Relaxed point defects in ZnMgO2 (P4/mmm)

Each is one defect in a periodic cell, named by the atoms that it adds and removes. Nearby atoms may have rearranged, and its site needn't be the most stable one. Unless it was free, the lattice is the bulk crystal's, which may come from another functional.

One interstitial H atom (HMg18O36Zn18, charge +1), relaxed in r2SCAN:
73
Lattice="-2.9992 -2.9992 8.4693 5.9984 -5.9984 4.2346 2.9992 8.9977 0" pbc="T T T"
O 1.493 4.452 0.008
Mg 1.498 -1.47 2.1
O -0.003 0.02 2.085
O 3 0.024 2.088
Mg 4.496 1.505 2.128
O 2.999 3.011 2.117
Mg 1.495 4.5 2.12
Mg 4.501 4.517 2.125
O 2.999 6.013 2.099
Mg 1.501 1.533 2.193
O 4.486 -4.497 4.236
Zn 2.977 -2.985 4.237
Zn 5.931 -2.963 4.246
O -1.49 -1.505 4.236
O 1.494 -1.48 4.228
O 4.472 -1.49 4.24
Zn 0.007 0.006 4.241
Zn 2.993 0.011 4.246
Zn 5.967 -0.022 4.244
O 7.431 1.427 4.235
O 4.474 1.504 4.241
Zn 8.748 2.882 4.228
Zn 5.938 2.997 4.235
O 4.491 4.519 4.237
Zn 3.005 6.007 4.235
O 1.5 1.51 4.255
Zn 0.01 3.006 4.258
Zn 2.992 3.018 4.251
O 1.504 4.512 4.252
Mg -1.494 -1.484 6.311
O 6.005 2.989 6.339
Mg 4.521 4.486 6.337
Mg 4.501 -4.498 6.36
O 0.013 -2.979 6.386
O 3.001 -3 6.364
O 5.998 -2.999 6.355
Mg 1.508 -1.486 6.354
Mg 4.495 -1.497 6.368
O 0.004 0.001 6.375
O 2.998 0.005 6.369
O 5.991 -0.01 6.361
Mg 1.507 1.512 6.36
Mg 4.498 1.494 6.361
Mg 7.48 1.479 6.372
O 0.003 3.009 6.385
O 3.003 3.016 6.377
Mg 1.503 4.524 6.379
Zn 3.024 -6.025 8.469
O 1.568 -4.565 8.472
O 4.522 -4.511 8.48
Zn 0.252 -3.11 8.465
Zn 3.063 -3.009 8.476
H -1.5 -2.41 8.539
O 1.51 -1.494 8.478
O 4.509 -1.507 8.484
O -1.497 -1.427 8.477
Zn 0.073 0.045 8.479
Zn 3.02 0.001 8.479
Zn 5.997 -0.011 8.48
O 1.516 1.537 8.479
O 4.512 1.484 8.479
Zn -0.014 2.978 8.476
Zn 3.015 2.981 8.473
O 1.503 4.648 8.474
O 0.001 -5.98 10.575
O 3.006 -6.01 10.609
Mg 1.513 -4.512 10.604
Mg 4.502 -4.511 10.604
O 2.992 -3.013 10.584
Mg 4.479 -1.521 10.577
O 2.996 0.001 10.597
O 5.993 0.011 10.624
Mg 4.497 1.503 10.586

One interstitial H atom (HMg18O36Zn18, charge -1), loosely relaxed in r2SCAN:
73
Lattice="-2.9992 -2.9992 8.4693 5.9984 -5.9984 4.2346 2.9992 8.9977 0" pbc="T T T"
Mg 1.495 -1.485 2.043
Mg 1.499 1.482 2.04
Mg 4.504 1.495 2.135
Mg 1.504 4.503 2.13
Mg 4.504 4.5 2.129
O 3.009 -3.018 2.154
O 3.073 -0.009 2.224
O 3.014 3.006 2.155
O 2.996 5.995 2.161
O -0.09 0.003 2.263
Zn 5.973 -5.985 4.244
Zn 2.987 -2.991 4.242
Zn 5.966 -2.918 4.233
O 1.503 -1.526 4.241
O 7.49 -1.352 4.241
Zn 2.986 -0.001 4.245
Zn 5.995 0.039 4.249
O 1.52 1.508 4.214
Zn 0.01 2.981 4.229
Zn 3.001 2.989 4.226
Zn 2.994 6.007 4.248
O 4.507 -4.502 4.261
O 4.515 -1.512 4.26
Zn 0.008 0.006 4.251
O 4.538 1.497 4.252
O 7.51 1.559 4.26
Zn 5.995 3.014 4.254
O 1.5 4.508 4.253
O 4.506 4.499 4.254
O 0.027 0.026 6.279
O 3.01 -0.018 6.336
Mg 1.511 1.498 6.335
Mg 4.508 1.489 6.35
O -0.019 2.983 6.293
O 3.032 2.959 6.297
Mg 4.49 -4.492 6.38
O -0.022 -3.002 6.385
O 2.995 -2.998 6.357
O 5.993 -2.984 6.388
Mg -1.503 -1.452 6.371
Mg 1.494 -1.504 6.351
Mg 4.502 -1.499 6.369
O 5.998 0.007 6.38
Mg 7.494 1.504 6.388
O 5.982 3.003 6.38
Mg 1.503 4.45 6.369
Mg 4.487 4.49 6.36
O -1.488 -1.065 8.366
O 1.528 4.076 8.375
Zn 3.006 -5.988 8.474
O 1.471 -4.488 8.47
O 4.457 -4.467 8.479
Zn -0.027 -3.019 8.47
Zn 2.985 -3.008 8.485
O 1.492 -1.559 8.473
O 4.495 -1.476 8.48
Zn 3.005 -0.043 8.477
Zn 6.012 -0.009 8.5
Zn 0.046 0.051 8.465
O 1.521 1.357 8.466
O 4.498 1.489 8.478
O 7.466 1.479 8.507
Zn 3.048 2.911 8.47
Zn -0.03 2.967 8.473
H -1.54 -2.995 9.088
O 2.966 -5.962 10.539
Mg 1.495 -4.492 10.592
Mg 4.493 -4.487 10.583
O 3.006 -2.983 10.597
Mg 4.505 -1.502 10.599
O 3.01 -0.004 10.604
O 6.007 0.005 10.632
Mg 4.502 1.505 10.607
